Relaxed structures from a DFT study of Sc on Si's site paired with one Si vacancy in ScSi (Cmcm)

They can include metastable forms and reference structures, such as a clean host or a free molecule. Learned potentials proposed many of the starting structures, and made any amorphous part.

A periodic cell (Sc49Si46), relaxed in r2SCAN:
95
Lattice="-7.9832 9.8915 0 7.9832 9.8915 0 7.9832 0 -10.9901" pbc="T T T"
Si 5.986 9.101 -10.193
Sc 7.964 1.365 -10.055
Si 3.985 4.126 -10.063
Si 7.987 4.126 -10.063
Sc 5.986 6.321 -10.104
Sc 9.993 6.303 -10.063
Si 13.97 9.088 -10.064
Sc 4.005 11.222 -10.138
Sc 7.968 11.222 -10.138
Sc 11.992 11.257 -10.055
Si 4.001 14.015 -10.088
Si 7.971 14.015 -10.088
Sc 5.986 16.199 -10.081
Sc 9.963 16.194 -10.063
Si 1.949 9.087 -10.041
Si 10.024 9.087 -10.041
Sc 4.005 8.507 -8.264
Sc 7.967 8.507 -8.264
Si 5.986 10.675 -8.314
Sc 5.986 13.451 -8.254
Si 5.986 0.796 -8.225
Sc 5.986 3.567 -8.243
Si 3.988 5.737 -8.246
Si 7.984 5.737 -8.246
Sc -0.027 8.515 -8.208
Sc 12 8.515 -8.208
Si 1.995 10.696 -8.239
Si 9.977 10.696 -8.24
Sc 2.006 13.457 -8.239
Sc 9.967 13.457 -8.239
Si 4.004 15.625 -8.246
Si 7.969 15.625 -8.246
Sc 4.005 1.383 -6.391
Si 3.988 4.154 -6.409
Si 7.984 4.154 -6.409
Sc 1.984 6.325 -6.417
Sc 5.986 6.323 -6.412
Si 1.994 9.086 -6.416
Si 5.986 9.094 -6.43
Si 9.979 9.086 -6.416
Sc -0.016 11.275 -6.391
Sc 4.016 11.268 -6.447
Sc 7.956 11.268 -6.447
Si 4.004 14.049 -6.409
Si 7.969 14.049 -6.409
Sc 2.006 16.216 -6.417
Sc 5.986 16.223 -6.401
Si -1.997 9.107 -6.341
Sc 1.979 3.588 -4.592
Sc 5.986 3.57 -4.551
Si -0.012 5.768 -4.567
Si 3.986 5.765 -4.592
Si 7.987 5.765 -4.592
Sc 4.008 8.526 -4.6
Sc 7.964 8.526 -4.6
Si 2.041 10.696 -4.614
Si 5.986 10.694 -4.591
Si 9.932 10.696 -4.614
Sc 2.01 13.48 -4.592
Sc 5.986 13.475 -4.574
Si 4.001 15.659 -4.567
Sc -0.016 8.56 -4.517
Si -1.997 10.681 -4.462
Sc 4.005 18.451 -4.517
Si -0.005 4.147 -2.756
Si 3.973 4.202 -2.757
Si 2.029 9.113 -2.765
Si 5.986 9.104 -2.752
Sc -4.176 11.384 -2.813
Sc 0.182 11.383 -2.813
Si 3.994 14.039 -2.756
Si 0.016 14.093 -2.758
Si 1.96 19.005 -2.765
Sc 2.002 6.335 -2.747
Sc 5.986 6.326 -2.75
Sc -1.997 6.358 -2.696
Sc 4.001 11.271 -2.75
Sc 7.972 11.271 -2.75
Sc 1.987 16.227 -2.747
Sc -1.997 9.891 -1.833
Sc -1.997 13.424 -0.97
Sc -1.997 3.564 -0.915
Sc 1.987 3.556 -0.918
Si 0.016 5.689 -0.907
Si 3.994 5.744 -0.909
Sc -4.176 8.399 -0.852
Sc 0.182 8.399 -0.852
Sc 4.001 8.512 -0.915
Si -6.023 10.669 -0.9
Si 2.029 10.669 -0.9
Si 5.986 10.678 -0.913
Sc 2.002 13.447 -0.918
Si -0.004 15.635 -0.909
Si 3.973 15.58 -0.907
Sc -0.011 18.403 -0.915

A periodic cell (Sc49Si46), relaxed in r2SCAN:
95
Lattice="-7.9832 9.8915 0 7.9832 9.8915 0 7.9832 0 -10.9901" pbc="T T T"
Sc 7.993 1.375 -10.08
Si 7.98 4.149 -10.08
Sc 5.976 6.308 -10.058
Sc 9.967 6.333 -10.07
Si 1.993 9.089 -10.062
Si 5.988 9.085 -10.056
Si 9.981 9.093 -10.061
Si 13.971 9.108 -10.089
Sc 11.955 11.272 -10.075
Si 11.916 14.036 -10.078
Si 4.035 14.073 -10.071
Sc 9.954 16.206 -10.069
Sc 6.013 16.251 -10.069
Sc 3.898 11.293 -9.926
Sc 8.061 11.254 -9.946
Si 5.99 0.795 -8.252
Sc 5.973 3.559 -8.256
Sc -0.009 8.481 -8.254
Si 5.987 10.655 -8.25
Sc 6.013 13.433 -8.282
Sc 2.003 13.456 -8.259
Si 7.981 15.54 -8.28
Si 3.984 5.724 -8.231
Si 7.977 5.719 -8.241
Sc 3.991 8.489 -8.211
Sc 7.976 8.49 -8.21
Sc 11.987 8.513 -8.248
Si 1.956 10.669 -8.21
Si 10.008 10.673 -8.21
Sc 9.981 13.442 -8.186
Si 3.991 15.645 -8.247
Sc 4.008 1.365 -6.401
Si 4 4.139 -6.392
Si 7.978 4.136 -6.413
Sc 1.96 6.299 -6.424
Sc 5.982 6.303 -6.397
Si -1.992 9.081 -6.443
Si 1.988 9.062 -6.407
Si 5.98 9.075 -6.38
Si 9.985 9.06 -6.415
Sc -0.016 11.255 -6.399
Sc 4.003 11.255 -6.433
Sc 7.966 11.256 -6.435
Si 4.004 14.028 -6.429
Si 7.974 14.02 -6.414
Sc 2.002 16.2 -6.428
Sc 6.017 16.193 -6.446
Sc 1.994 3.57 -4.57
Si -0.007 5.726 -4.566
Si 3.977 5.756 -4.576
Si 7.998 5.763 -4.618
Sc -0.009 8.496 -4.591
Sc 3.992 8.518 -4.574
Sc 7.977 8.529 -4.593
Si -1.993 10.665 -4.566
Si 2.022 10.678 -4.608
Si 5.981 10.692 -4.574
Si 9.946 10.681 -4.618
Sc 2.001 13.461 -4.581
Sc 5.985 13.453 -4.576
Si 4.002 15.622 -4.599
Sc 4.004 18.391 -4.608
Sc 5.995 3.556 -4.52
Sc -4.091 11.298 -2.889
Sc -1.999 6.312 -2.752
Sc 6.009 6.357 -2.774
Si -1.994 9.094 -2.763
Si 1.997 9.099 -2.755
Sc 0.089 11.309 -2.849
Si 0.021 14.105 -2.778
Sc 2.003 16.242 -2.766
Si 1.995 19.003 -2.766
Si -0.004 4.151 -2.732
Si 4.004 4.179 -2.745
Sc 1.979 6.334 -2.743
Si 5.984 9.115 -2.739
Sc 3.976 11.275 -2.737
Sc 7.992 11.272 -2.74
Si 3.983 14.046 -2.744
Sc -2.012 3.573 -0.906
Sc 2.021 3.572 -0.909
Si -0.011 5.75 -0.908
Si 3.983 5.776 -0.916
Sc -4.003 8.521 -0.917
Sc 0.003 8.524 -0.912
Sc 3.986 8.528 -0.918
Si -5.946 10.691 -0.913
Si 1.957 10.688 -0.909
Si 5.985 10.697 -0.915
Sc -2.023 10.952 -0.908
Sc 1.944 13.465 -0.947
Sc -1.902 13.735 -0.902
Si 3.985 15.646 -0.914
Si 0.034 15.67 -0.925
Sc 0.012 18.42 -0.922

A periodic cell (Sc49Si46), relaxed in r2SCAN:
95
Lattice="-7.9832 9.8915 0 7.9832 9.8915 0 7.9832 0 -10.9901" pbc="T T T"
Sc 7.982 1.374 -10.094
Si 7.975 4.149 -10.078
Si 3.993 4.157 -10.073
Sc 5.991 6.312 -10.061
Sc 9.951 6.346 -10.072
Si 2 9.1 -10.089
Si 13.959 9.11 -10.089
Sc 11.941 11.274 -10.066
Si 3.97 14.078 -10.073
Si 7.994 14.077 -10.068
Sc 5.982 16.241 -10.073
Sc 10.002 16.229 -10.075
Si 6.01 9.09 -10.049
Si 9.979 9.107 -10.032
Sc 3.929 11.29 -9.995
Sc 8.11 11.302 -9.896
Si 5.985 0.805 -8.251
Sc -0.006 8.52 -8.264
Si 1.975 10.682 -8.262
Si 5.991 10.669 -8.252
Sc 5.986 13.448 -8.311
Sc 1.989 13.464 -8.265
Sc 5.985 3.563 -8.24
Si 3.999 5.729 -8.228
Si 7.975 5.728 -8.224
Sc 4.006 8.498 -8.229
Sc 7.982 8.497 -8.188
Sc 11.979 8.52 -8.241
Si 10.019 10.685 -8.159
Sc 9.986 13.469 -8.226
Si 3.978 15.646 -8.245
Si 7.994 15.647 -8.249
Si 1.999 9.062 -6.45
Sc 4.019 1.365 -6.37
Si 4.001 4.138 -6.39
Si 7.978 4.14 -6.398
Sc 1.995 6.317 -6.406
Sc 5.985 6.309 -6.37
Si -1.991 9.084 -6.45
Si 5.979 9.085 -6.376
Si 9.985 9.065 -6.381
Sc 0.014 11.255 -6.413
Sc 3.987 11.259 -6.442
Sc 7.966 11.255 -6.402
Si 3.997 14.034 -6.432
Si 7.972 14.028 -6.426
Sc 1.996 16.203 -6.405
Sc 5.989 16.198 -6.442
Sc 0.01 8.491 -4.679
Sc 1.987 3.565 -4.576
Si -0.004 5.726 -4.598
Si 3.968 5.758 -4.577
Sc 3.968 8.515 -4.622
Sc 7.961 8.519 -4.561
Si 2.041 10.617 -4.636
Si -1.967 10.666 -4.559
Si 5.965 10.691 -4.568
Si 9.955 10.677 -4.587
Sc 2.005 13.442 -4.58
Sc 5.98 13.45 -4.585
Si 0.012 15.639 -4.571
Si 3.999 15.616 -4.592
Sc 4.018 18.389 -4.592
Sc 5.993 3.549 -4.513
Sc 0.173 11.267 -2.916
Si 3.965 4.184 -2.755
Sc -1.985 6.306 -2.766
Sc 1.964 6.31 -2.757
Sc 5.972 6.348 -2.758
Si -1.916 9.057 -2.787
Sc -4.058 11.294 -2.849
Si 0.013 14.057 -2.752
Sc 2.019 16.225 -2.754
Si 1.997 18.99 -2.756
Si -0.005 4.143 -2.749
Si 5.915 9.103 -2.735
Sc 3.925 11.253 -2.741
Sc 7.975 11.264 -2.745
Si 3.992 14.032 -2.746
Sc -2.003 3.568 -0.914
Sc 1.997 3.574 -0.919
Si -0.008 5.748 -0.917
Si 3.947 5.789 -0.917
Sc -3.965 8.533 -0.929
Sc 0.047 8.5 -0.863
Sc 3.938 8.536 -0.873
Si -5.958 10.684 -0.928
Si 1.94 10.654 -0.888
Si 5.962 10.695 -0.918
Sc -1.87 10.908 -0.941
Sc 1.983 13.444 -0.915
Sc -2.013 13.717 -0.917
Si 4.006 15.645 -0.919
Si 0.028 15.665 -0.921
Sc -0.011 18.421 -0.928

A periodic cell (Sc49Si46), relaxed in r2SCAN:
95
Lattice="-7.9832 9.8915 0 7.9832 9.8915 0 7.9832 0 -10.9901" pbc="T T T"
Sc 7.995 1.376 -10.078
Si 7.994 4.143 -10.076
Si 3.993 4.152 -10.093
Sc 6.005 6.314 -10.073
Si 1.993 9.098 -10.068
Si 5.992 9.101 -10.069
Si 9.996 9.086 -10.067
Si 13.967 9.107 -10.088
Sc 11.967 11.266 -10.084
Si 7.954 14.065 -10.087
Sc 9.982 16.225 -10.085
Sc 9.981 6.326 -10.026
Sc 3.892 11.309 -9.951
Si 3.947 14.129 -10.042
Sc 5.973 16.249 -9.996
Sc 8.085 11.284 -9.939
Si 5.99 0.798 -8.251
Sc 5.989 3.56 -8.259
Si 3.997 5.725 -8.253
Sc -0.008 8.512 -8.253
Sc 11.983 8.51 -8.255
Si 5.987 10.66 -8.259
Sc 5.951 13.442 -8.309
Sc 9.975 13.456 -8.272
Si 7.981 5.718 -8.226
Sc 4.002 8.495 -8.229
Sc 7.979 8.491 -8.225
Si 1.964 10.67 -8.21
Si 10.014 10.671 -8.214
Sc 2.002 13.453 -8.228
Si 3.973 15.646 -8.213
Si 7.992 15.634 -8.246
Sc 4.007 1.356 -6.412
Si 3.992 4.132 -6.441
Si 7.971 4.126 -6.393
Sc 1.992 6.306 -6.429
Sc 5.987 6.302 -6.391
Si -1.994 9.076 -6.442
Si 1.997 9.06 -6.415
Si 5.989 9.076 -6.384
Si 9.98 9.06 -6.411
Sc -0.015 11.25 -6.395
Sc 4.007 11.248 -6.414
Sc 7.968 11.25 -6.431
Si 3.992 14.024 -6.386
Si 7.971 14.017 -6.434
Sc 1.992 16.198 -6.397
Sc 5.987 16.193 -6.435
Sc 2.002 3.561 -4.598
Si -0.002 5.718 -4.6
Si 3.973 5.754 -4.613
Sc -0.004 8.491 -4.602
Sc 4 8.509 -4.572
Sc 7.975 8.512 -4.573
Si -1.997 10.66 -4.567
Si 2.031 10.671 -4.613
Si 5.99 10.689 -4.576
Si 9.947 10.67 -4.616
Sc 1.992 13.456 -4.555
Sc 5.989 13.451 -4.567
Si 0.008 15.634 -4.58
Si 3.997 15.616 -4.574
Sc 4.001 18.386 -4.598
Sc 5.951 3.55 -4.517
Sc -4.091 11.309 -2.876
Sc 0.102 11.284 -2.887
Si 3.947 4.237 -2.784
Sc -1.979 6.313 -2.754
Sc 1.998 6.326 -2.8
Sc 5.973 6.357 -2.83
Si -1.991 9.1 -2.757
Si 2.013 9.086 -2.759
Si 1.993 18.99 -2.759
Si 0.01 4.143 -2.75
Si 5.984 9.107 -2.739
Sc 3.983 11.266 -2.742
Sc 7.995 11.268 -2.748
Si 3.993 14.043 -2.733
Si -0.03 14.064 -2.739
Sc 1.999 16.224 -2.741
Sc -1.985 3.571 -0.918
Sc 2.034 3.57 -0.918
Si 0.052 5.747 -0.918
Si -3.978 5.754 -0.918
Sc -3.994 8.531 -0.918
Sc 0.023 8.516 -0.918
Sc 4.001 8.532 -0.918
Si -5.956 10.69 -0.918
Si 1.966 10.683 -0.918
Si 5.987 10.694 -0.918
Sc -1.974 10.988 -0.919
Sc 1.975 13.459 -0.918
Sc -2.135 13.835 -0.918
Si -0.028 15.677 -0.918
Sc -0.002 18.417 -0.918

A periodic cell (Sc49Si46), relaxed in r2SCAN:
95
Lattice="-7.9832 9.8915 0 7.9832 9.8915 0 7.9832 0 -10.9901" pbc="T T T"
Sc 7.984 1.377 -10.078
Si 7.964 4.146 -10.079
Si 3.996 4.2 -10.074
Sc 9.939 6.335 -10.081
Si 1.997 9.096 -10.067
Si 5.98 9.072 -10.057
Si 9.984 9.099 -10.066
Si 13.97 9.106 -10.091
Sc 11.967 11.286 -10.078
Si 3.975 14.074 -10.084
Si 8.019 14.069 -10.072
Sc 6.004 16.235 -10.077
Sc 5.962 6.308 -10.016
Sc 3.897 11.287 -9.96
Sc 10.032 16.229 -10.027
Sc 8.093 11.295 -9.943
Sc -0.005 8.512 -8.255
Sc 11.983 8.513 -8.251
Si 5.992 10.661 -8.268
Sc 5.994 13.44 -8.33
Sc 1.984 13.458 -8.264
Si 3.979 15.64 -8.265
Si 5.987 0.789 -8.245
Sc 5.962 3.554 -8.239
Si 3.998 5.717 -8.207
Si 7.971 5.719 -8.226
Sc 3.999 8.486 -8.226
Sc 7.977 8.491 -8.22
Si 1.959 10.677 -8.216
Si 10.018 10.668 -8.206
Sc 10.014 13.453 -8.243
Si 8.004 15.637 -8.246
Sc 4.008 11.245 -6.451
Si 4 14.02 -6.467
Sc 5.987 16.19 -6.452
Sc 4.008 1.354 -6.373
Si 4 4.129 -6.357
Sc 1.997 6.305 -6.406
Sc 5.987 6.299 -6.372
Si -1.994 9.074 -6.442
Si 1.996 9.06 -6.416
Si 5.99 9.074 -6.383
Si 9.979 9.06 -6.409
Sc 7.968 11.25 -6.431
Sc -0.015 11.25 -6.393
Si -0.005 14.019 -6.395
Si 7.978 14.019 -6.43
Sc 1.997 16.196 -6.418
Sc 1.984 3.566 -4.561
Si -0.013 5.719 -4.598
Si 3.979 5.749 -4.56
Sc -0.007 8.491 -4.604
Sc 4 8.513 -4.573
Sc 7.979 8.512 -4.569
Si -1.992 10.661 -4.556
Si 2.034 10.668 -4.619
Si 5.987 10.681 -4.58
Si 9.942 10.677 -4.608
Sc 5.962 13.445 -4.585
Sc 2.031 13.453 -4.581
Si 0.021 15.637 -4.579
Si 3.998 15.608 -4.618
Sc 4 18.378 -4.598
Sc 5.994 3.549 -4.494
Sc -4.086 11.287 -2.865
Sc 0.109 11.296 -2.881
Sc -2.022 6.308 -2.808
Si -2.003 9.073 -2.767
Si 2 9.099 -2.759
Si 0.036 14.069 -2.752
Si 3.995 14.092 -2.75
Sc 2.048 16.229 -2.797
Si 1.998 18.988 -2.757
Si -0.02 4.146 -2.745
Si 3.975 4.183 -2.74
Sc 1.956 6.335 -2.744
Sc 6.004 6.343 -2.747
Si 5.987 9.106 -2.734
Sc 3.983 11.286 -2.747
Sc 7.984 11.269 -2.747
Sc -2.042 3.585 -0.917
Sc 1.989 3.573 -0.917
Si -0.076 5.753 -0.917
Si 3.958 5.778 -0.917
Sc -0.001 8.516 -0.917
Sc 3.982 8.53 -0.917
Sc -3.995 8.563 -0.917
Si -5.961 10.69 -0.917
Si 1.962 10.695 -0.917
Si 5.984 10.699 -0.917
Sc -1.977 10.931 -0.917
Sc 2.036 13.475 -0.917
Sc -1.979 13.729 -0.917
Si 0.095 15.67 -0.917
Sc 0.015 18.416 -0.917

A periodic cell (Sc49Si46), relaxed in r2SCAN:
95
Lattice="-7.9832 9.8915 0 7.9832 9.8915 0 7.9832 0 -10.9901" pbc="T T T"
Sc 7.988 1.359 -10.095
Si 7.975 4.127 -10.087
Sc 5.964 6.296 -10.079
Sc 9.974 6.297 -10.084
Si 5.943 9.046 -10.076
Si 9.977 9.049 -10.086
Si 1.991 9.069 -10.087
Si 13.971 9.075 -10.094
Sc 7.878 10.982 -10.1
Sc 4.032 11.251 -10.054
Sc 11.939 11.252 -10.092
Sc 8.001 13.766 -10.094
Si 4.021 14.028 -10.093
Si 11.922 14.025 -10.088
Sc 5.974 16.192 -10.09
Sc 9.98 16.195 -10.085
Si 5.98 0.782 -8.269
Sc 5.967 3.553 -8.261
Si 7.976 5.709 -8.263
Sc 11.981 8.49 -8.259
Si 9.957 10.645 -8.257
Si 1.993 10.669 -8.257
Sc 2.001 13.441 -8.265
Si 3.982 5.713 -8.236
Sc -0.008 8.512 -8.25
Sc 3.974 8.474 -8.236
Sc 7.951 8.467 -8.228
Si 5.956 10.611 -8.224
Sc 5.888 13.407 -8.154
Si 3.981 15.617 -8.247
Si 7.971 15.623 -8.239
Sc 10.068 13.418 -8.113
Sc 7.964 11.269 -6.482
Sc 3.983 1.363 -6.431
Si 4.014 4.144 -6.384
Si 7.979 4.132 -6.428
Sc 1.973 6.325 -6.394
Sc 5.983 6.296 -6.409
Si -2 9.099 -6.436
Si 1.975 9.094 -6.402
Si 5.962 9.062 -6.384
Si 9.983 9.068 -6.426
Sc -0.008 11.263 -6.425
Sc 3.976 11.255 -6.421
Si 3.956 14.038 -6.394
Si 7.969 14.051 -6.436
Sc 1.985 16.198 -6.428
Sc 5.986 16.22 -6.411
Sc 1.968 3.568 -4.601
Sc 5.994 3.569 -4.567
Si -0.015 5.744 -4.559
Si 7.98 5.749 -4.623
Si 3.974 5.764 -4.587
Sc -0.041 8.523 -4.556
Sc 3.975 8.517 -4.574
Sc 7.977 8.522 -4.606
Si -1.997 10.696 -4.587
Si 1.973 10.688 -4.572
Si 5.982 10.689 -4.589
Si 9.96 10.685 -4.61
Sc 1.974 13.461 -4.569
Sc 5.993 13.461 -4.603
Si 3.989 15.654 -4.596
Sc 4.017 18.417 -4.577
Si -0.013 4.138 -2.75
Si 3.952 4.151 -2.792
Sc 1.972 6.312 -2.754
Sc 5.984 6.335 -2.792
Si 1.985 9.071 -2.755
Si 5.983 9.105 -2.761
Sc -4.005 11.274 -2.816
Si 4.021 14.047 -2.792
Si -0.01 14.061 -2.752
Sc 1.986 16.227 -2.791
Si 1.992 18.992 -2.771
Sc -1.998 6.344 -2.748
Si -2.005 9.177 -2.721
Sc -0.036 11.283 -2.719
Sc 3.974 11.261 -2.743
Sc 7.987 11.265 -2.747
Sc 2.079 13.424 -1.076
Sc -2.083 13.463 -1.056
Sc -2.016 3.558 -0.921
Sc 2.005 3.553 -0.926
Si -0.011 5.716 -0.913
Si 3.979 5.731 -0.941
Sc -3.978 8.51 -0.932
Sc -0.037 8.465 -0.933
Sc 3.993 8.492 -0.933
Si 1.942 10.643 -0.93
Si -5.94 10.68 -0.924
Si 5.98 10.676 -0.922
Si -0.011 15.633 -0.947
Si 3.984 15.627 -0.94
Sc 0.001 18.408 -0.944

A periodic cell (Sc49Si46), relaxed in r2SCAN:
95
Lattice="-7.9832 9.8915 0 7.9832 9.8915 0 7.9832 0 -10.9901" pbc="T T T"
Si 5.987 9.013 -10.153
Sc 4.016 11.143 -10.166
Sc 7.932 11.203 -10.162
Sc 7.986 1.354 -10.082
Si 3.994 4.381 -10.145
Sc 10.002 6.292 -10.059
Si 2.035 9.018 -10.109
Si 10.034 9.102 -10.059
Si 13.969 9.097 -10.079
Sc 11.997 11.336 -10.065
Si 3.998 13.987 -10.083
Si 7.938 13.989 -10.066
Sc 5.978 16.188 -10.077
Si 8.027 4.099 -10.037
Sc 6.224 6.254 -9.874
Sc 9.757 16.152 -9.861
Si 6.002 0.815 -8.255
Sc 7.987 8.489 -8.268
Si 2.008 10.632 -8.272
Si 5.976 10.633 -8.315
Si 9.961 10.725 -8.287
Sc 5.974 3.575 -8.219
Si 8.08 5.689 -8.164
Si 3.992 5.782 -8.237
Sc -0.019 8.504 -8.242
Sc 4.003 8.489 -8.206
Sc 11.998 8.524 -8.233
Sc 2.034 13.411 -8.227
Sc 5.958 13.413 -8.245
Sc 9.983 13.473 -8.22
Si 4.002 15.605 -8.249
Si 7.883 15.589 -8.175
Si 9.918 9.111 -6.498
Sc 4.012 11.241 -6.464
Sc 7.923 11.269 -6.485
Sc 4.007 1.4 -6.431
Si 3.989 4.138 -6.374
Sc 1.97 6.305 -6.393
Sc 6.002 6.294 -6.384
Si -1.955 9.123 -6.395
Si 1.984 9.069 -6.405
Si 5.987 9.079 -6.424
Sc 0.002 11.258 -6.396
Si 0.032 14.002 -6.362
Si 4.002 14.025 -6.407
Si 7.94 14.023 -6.371
Sc 2.024 16.207 -6.394
Sc 5.96 16.219 -6.386
Sc 3.948 18.466 -4.838
Si 9.889 10.719 -4.692
Sc 1.971 3.59 -4.58
Si -0.025 5.769 -4.551
Si 3.986 5.753 -4.572
Sc 4.011 8.519 -4.592
Sc 7.938 8.507 -4.623
Si 2.048 10.697 -4.613
Si 5.979 10.696 -4.595
Si 0.018 15.638 -4.57
Si 3.993 15.641 -4.598
Sc 5.988 3.553 -4.537
Sc -0.024 8.564 -4.49
Si -1.98 10.668 -4.47
Sc 2.051 13.483 -4.541
Sc 5.945 13.484 -4.53
Sc -4.207 11.307 -2.876
Si 1.848 19.042 -2.864
Si 3.971 4.178 -2.751
Si 2.047 9.126 -2.761
Si 5.984 9.116 -2.752
Sc 7.964 11.292 -2.752
Sc 0.173 11.365 -2.816
Sc 2.001 16.278 -2.756
Si -0.013 4.159 -2.737
Sc 2.003 6.332 -2.736
Sc 5.986 6.32 -2.739
Sc -2.008 6.402 -2.734
Sc 4.007 11.33 -2.745
Si 0.02 14.085 -2.734
Si 3.998 14.215 -2.65
Si -4.021 8.338 -2.347
Sc -2.068 9.848 -1.754
Sc -2.013 13.385 -0.965
Sc 1.999 3.521 -0.921
Sc -1.997 3.622 -0.889
Si 0.015 5.68 -0.887
Si 3.996 5.717 -0.903
Sc 0.2 8.391 -0.854
Sc 4.006 8.516 -0.919
Si -6.035 10.666 -0.924
Si 2.035 10.699 -0.906
Si 5.98 10.704 -0.917
Sc 2.008 13.504 -0.893
Si 0.005 15.621 -0.89
Sc -0.025 18.378 -0.913
Sc -3.961 7.199 -0.147

A periodic cell (Sc49Si46), relaxed in r2SCAN:
95
Lattice="-7.9832 9.8915 0 7.9832 9.8915 0 7.9832 0 -10.9901" pbc="T T T"
Sc 7.974 1.378 -10.087
Si 3.988 4.142 -10.079
Si 7.978 4.157 -10.08
Sc 5.989 6.308 -10.054
Sc 9.956 6.356 -10.063
Si 1.987 9.102 -10.071
Si 5.989 9.072 -10.057
Si 13.958 9.103 -10.086
Si 3.971 14.075 -10.073
Si 8 14.063 -10.074
Sc 5.982 16.237 -10.064
Sc 10.002 16.226 -10.07
Si 10.005 9.141 -10.046
Sc 3.894 11.29 -9.957
Sc 8.114 11.285 -9.955
Sc 11.96 11.266 -10.021
Sc -0.011 8.513 -8.257
Si 5.995 10.657 -8.273
Sc 5.99 13.438 -8.321
Sc 9.987 13.447 -8.257
Sc 1.986 13.457 -8.251
Si 7.994 15.635 -8.252
Si 5.988 0.79 -8.239
Sc 5.988 3.556 -8.247
Si 4 5.721 -8.231
Si 7.976 5.724 -8.224
Sc 4 8.494 -8.229
Sc 8.004 8.499 -8.22
Sc 11.965 8.51 -8.235
Si 1.956 10.675 -8.224
Si 10.017 10.668 -8.19
Si 3.978 15.633 -8.241
Sc 4.009 1.359 -6.383
Si 3.999 4.131 -6.395
Si 7.976 4.133 -6.393
Sc 1.996 6.299 -6.429
Sc 5.989 6.298 -6.378
Si -1.992 9.072 -6.435
Si 1.995 9.058 -6.445
Si 5.992 9.072 -6.389
Si 9.978 9.058 -6.378
Sc -0.015 11.252 -6.391
Sc 4.009 11.251 -6.44
Sc 7.968 11.252 -6.432
Si 3.999 14.022 -6.428
Si 7.976 14.024 -6.43
Sc 1.996 16.191 -6.394
Sc 5.988 16.19 -6.445
Sc 1.986 3.565 -4.572
Si -0.007 5.724 -4.599
Si 3.978 5.741 -4.582
Sc 0.02 8.499 -4.604
Sc 3.982 8.51 -4.588
Sc 7.972 8.513 -4.566
Si 2.034 10.668 -4.634
Si 5.988 10.681 -4.584
Si 9.939 10.675 -4.599
Sc 2.004 13.447 -4.566
Sc 5.988 13.447 -4.576
Si 0.011 15.635 -4.571
Si 4 15.612 -4.592
Sc 4 18.385 -4.595
Sc 5.99 3.546 -4.502
Si -1.988 10.657 -4.55
Sc -4.09 11.29 -2.867
Sc 0.131 11.284 -2.869
Si 3.972 4.183 -2.75
Sc -1.994 6.307 -2.769
Sc 5.982 6.345 -2.759
Sc 1.973 6.356 -2.76
Si -1.994 9.071 -2.766
Si 2.022 9.141 -2.777
Sc 3.976 11.266 -2.802
Sc 2.019 16.226 -2.753
Si 1.987 18.993 -2.752
Si -0.005 4.157 -2.743
Si 5.975 9.102 -2.737
Sc 7.974 11.269 -2.736
Si 3.987 14.033 -2.744
Si 0.017 14.062 -2.749
Sc -2.003 3.568 -0.916
Sc 1.996 3.579 -0.916
Si -0.012 5.78 -0.916
Si 3.957 5.789 -0.916
Sc -4.003 8.518 -0.916
Sc 0.076 8.591 -0.916
Sc 3.94 8.551 -0.917
Si -5.964 10.687 -0.917
Si 5.932 10.695 -0.916
Sc -1.977 10.924 -0.918
Sc 1.98 13.473 -0.916
Sc -1.996 13.723 -0.916
Si 4.001 15.638 -0.916
Si 0.032 15.67 -0.916
Sc -0.002 18.422 -0.916
